Relaxed structures: Pnma SrHfO3(001) on Pbam PbZrO3(100)

2 cells of SrHfO3(001) on 1 of PbZrO3(100), with [010] along [001]; the film is strained by +2.1% and +0.6% in the plane and −1.1% along its normal. The learned potential PET-MAD placed the film on the substrate, for up to three pairs of terminations. DFT then relaxed up to 6 Å on each side of the interface, with the rest of the substrate held and the rest of the film rigid, and the same atoms of each slab alone.

The interface (Hf28O168Pb28Sr28Zr28), relaxed in r2SCAN+rVV10:
280
Lattice="8.193 0 0 0 11.8044 0 0 0 56" pbc="T T F"
O 0.007 1.377 7.057
O 4.104 1.502 7.112
Zr 2.041 1.475 7.65
Zr 6.163 1.473 7.649
Pb 8.182 10.057 7.734
Pb 4.089 4.586 7.923
O 2.058 3.02 8.761
O 6.141 3.011 8.769
O 6.246 11.742 8.846
O 1.964 11.758 8.861
O 1.409 8.964 9.036
O 6.775 8.955 9.036
O 2.587 5.87 9.053
O 5.597 5.867 9.053
Pb 8.192 7.52 10.135
Pb 4.096 7.162 10.2
O 4.095 3.99 10.399
Zr 1.996 4.463 10.437
Zr 6.194 4.461 10.436
O 8.192 4.584 10.394
Zr 2.071 10.354 10.409
Zr 6.12 10.352 10.411
O 4.096 9.983 10.53
Pb 8.191 1.55 10.678
Pb 4.093 1.709 10.747
O 0 10.818 10.821
O 1.896 2.721 11.667
O 6.296 2.724 11.671
O 2.292 5.879 11.922
O 5.897 5.881 11.92
O 1.703 8.872 11.938
O 6.491 8.872 11.937
O 2.407 11.7 11.983
O 5.786 11.702 11.979
O 0 1.11 13.058
Pb 0 10.284 13.113
Pb 4.096 10.354 13.071
O 4.096 1.858 13.2
Zr 2.051 7.371 13.302
Zr 6.142 7.371 13.302
Zr 2.051 1.469 13.402
Zr 6.142 1.469 13.402
O 4.096 7.76 13.504
Pb 0 4.382 13.591
Pb 4.096 4.452 13.634
O 0 7.013 13.646
O 1.786 3.086 14.64
O 6.407 3.086 14.64
O 2.232 0 14.822
O 5.961 0 14.822
O 2.439 5.902 14.822
O 5.754 5.902 14.822
O 1.786 8.718 15.004
O 6.407 8.718 15.004
O 0 4.792 15.998
Pb 4.096 7.352 16.011
O 4.096 4.045 16.141
Pb 0 7.422 16.054
Zr 2.051 10.335 16.242
Zr 6.142 10.335 16.242
Zr 2.051 4.433 16.342
Zr 6.142 4.433 16.342
O 4.096 9.947 16.444
Pb 0 1.52 16.531
Pb 4.096 1.45 16.574
O 0 10.694 16.587
O 1.786 2.816 17.581
O 6.407 2.816 17.581
O 2.439 0 17.762
O 5.754 0 17.762
O 2.232 5.902 17.762
O 5.961 5.902 17.762
O 1.786 8.989 17.944
O 6.407 8.989 17.944
O 0 1.11 18.938
Pb 0 10.284 18.994
Pb 4.096 10.354 18.951
O 4.096 1.858 19.081
Zr 2.051 7.371 19.183
Zr 6.142 7.371 19.183
Zr 2.051 1.469 19.282
Zr 6.142 1.469 19.282
O 4.096 7.76 19.384
Pb 0 4.382 19.471
Pb 4.096 4.452 19.514
O 0 7.013 19.527
O 1.786 3.086 20.521
O 6.407 3.086 20.521
O 2.232 0 20.703
O 5.961 0 20.703
O 2.439 5.902 20.703
O 5.754 5.902 20.703
O 1.786 8.718 20.884
O 6.407 8.718 20.884
O 0 4.792 21.879
Pb 0 7.422 21.934
Pb 4.096 7.352 21.891
O 4.096 4.045 22.021
Zr 2.051 10.335 22.123
Zr 6.142 10.335 22.123
Zr 2.051 4.433 22.223
Zr 6.142 4.433 22.223
O 4.096 9.947 22.324
Pb 4.11 1.355 22.404
Pb 8.183 1.474 22.483
O 8.191 10.6 22.486
O 2.406 0.099 23.539
O 5.819 0.117 23.526
O 1.673 2.928 23.586
O 6.543 2.958 23.622
O 2.32 5.928 23.618
O 5.871 5.953 23.582
O 1.926 9.075 23.87
O 6.246 9.097 23.902
O 0.015 0.957 24.738
Pb 4.112 10.114 24.778
Pb 8.176 10.271 24.872
O 4.114 1.82 24.998
Zr 2.106 1.435 25.138
O 8.179 7.228 25.14
Zr 6.189 7.321 25.08
Zr 1.974 7.351 25.079
Zr 6.124 1.419 25.177
O 4.087 7.822 25.207
Pb 8.166 4.235 25.271
Pb 4.021 4.623 25.3
O 1.492 2.926 26.411
O 6.856 2.799 26.503
O 5.57 5.907 26.458
O 2.57 5.951 26.488
O 6.178 11.767 26.595
O 1.907 0.138 26.741
O 6.141 8.71 26.818
O 2.018 8.786 26.773
Pb 4.095 7.268 27.512
Pb 0.181 1.829 27.793
Zr 1.997 10.304 27.923
Zr 6.138 10.273 27.914
O 4.062 10.556 28.375
O 8.15 10.735 28.454
O 1.962 9.466 29.947
O 1.907 3.593 30.02
O 6.172 3.608 30.049
O 6.143 9.466 29.966
Sr 4.042 4.769 30.505
O 4.044 1.613 30.791
Sr 8.14 4.839 30.847
O 4.047 7.477 30.757
Sr 4.054 10.682 30.786
Sr 8.144 10.762 30.885
Hf 2.03 7.82 31.049
Hf 2.026 1.97 31.054
Hf 6.061 1.977 31.06
O 8.144 7.472 31.067
Hf 6.064 7.818 31.057
O 8.138 1.63 31.188
O 2.17 5.903 32.051
O 5.921 5.903 32.056
O 2.13 11.789 32.075
O 5.961 11.789 32.078
O 2.196 8.801 32.703
O 5.897 8.797 32.714
O 2.212 2.89 32.759
O 5.879 2.884 32.774
O 8.142 4.582 33.403
O 8.143 10.45 33.464
Sr 4.043 1.543 33.787
Hf 1.993 4.735 33.752
Hf 6.097 4.736 33.755
Sr 4.045 7.447 33.792
Hf 1.98 10.649 33.77
Hf 6.112 10.65 33.772
Sr 8.142 1.96 33.851
Sr 8.144 7.859 33.878
O 4.045 4.843 34.136
O 4.046 10.71 34.106
O 1.727 0.466 35.023
O 6.366 0.473 35.019
O 1.723 6.375 35.013
O 6.369 6.383 35.008
O 1.704 3.426 35.398
O 6.389 3.441 35.41
O 1.704 9.328 35.398
O 6.389 9.343 35.41
O 4.048 1.881 36.263
O 4.048 7.784 36.263
Hf 1.999 1.775 36.644
Hf 6.095 1.773 36.644
Sr 8.142 4.894 36.601
Hf 1.999 7.677 36.644
Hf 6.095 7.675 36.644
Sr 8.142 10.797 36.601
Sr 4.047 4.551 36.687
Sr 4.047 10.453 36.687
O 8.141 1.673 37.023
O 8.141 7.575 37.023
O 2.294 0.121 37.889
O 5.8 0.106 37.876
O 2.294 6.023 37.889
O 5.8 6.008 37.876
O 2.288 3.071 38.249
O 2.288 8.973 38.249
O 5.804 3.057 38.261
O 5.804 8.959 38.261
O 8.141 4.632 39.115
O 8.141 10.534 39.115
Sr 4.047 1.602 39.452
Sr 8.143 1.942 39.538
Hf 1.998 4.725 39.495
Hf 6.095 4.724 39.494
Sr 4.047 7.504 39.452
Sr 8.143 7.845 39.538
Hf 1.998 10.628 39.495
Hf 6.095 10.626 39.494
O 4.048 4.825 39.875
O 4.048 10.727 39.875
O 1.707 0.476 40.74
O 6.384 0.491 40.727
O 1.707 6.378 40.74
O 6.384 6.393 40.727
O 1.704 3.426 41.099
O 6.389 3.441 41.111
O 1.704 9.328 41.099
O 6.389 9.343 41.111
O 4.048 1.881 41.964
O 4.048 7.784 41.964
Hf 1.999 1.775 42.345
Hf 6.095 1.773 42.345
Sr 8.142 4.894 42.302
Hf 1.999 7.677 42.345
Hf 6.095 7.675 42.345
Sr 8.142 10.797 42.302
Sr 4.047 4.551 42.389
Sr 4.047 10.453 42.389
O 8.141 1.673 42.724
O 8.141 7.575 42.724
O 2.294 0.121 43.59
O 5.8 0.106 43.577
O 2.294 6.023 43.59
O 5.8 6.008 43.577
O 2.288 3.071 43.95
O 5.804 3.057 43.962
O 2.288 8.973 43.95
O 5.804 8.959 43.962
O 8.142 4.607 44.858
O 8.142 10.509 44.858
Sr 4.043 1.588 45.146
Sr 4.043 7.49 45.146
Sr 8.142 1.985 45.204
Hf 2.006 4.692 45.227
Hf 6.083 4.689 45.226
Sr 8.142 7.887 45.204
Hf 2.006 10.594 45.227
Hf 6.083 10.591 45.226
O 4.046 4.889 45.587
O 4.046 10.791 45.587
O 1.76 0.626 46.267
O 6.328 0.626 46.262
O 1.76 6.528 46.267
O 6.328 6.528 46.262
O 1.832 3.486 46.873
O 6.263 3.487 46.874
O 1.832 9.388 46.873
O 6.263 9.389 46.874
Hf 1.956 1.521 47.989
Hf 6.135 1.521 47.986
O 4.047 1.945 47.991
Hf 1.956 7.424 47.989
Hf 6.135 7.423 47.986
O 4.047 7.847 47.991
Sr 4.046 4.555 48.111
Sr 4.046 10.457 48.111
Sr 8.143 4.589 48.251
Sr 8.143 10.491 48.251
O 8.143 1.975 48.372
O 8.143 7.877 48.372
O 2.048 5.755 48.944
O 6.051 5.754 48.941
O 2.048 11.657 48.944
O 6.051 11.656 48.941
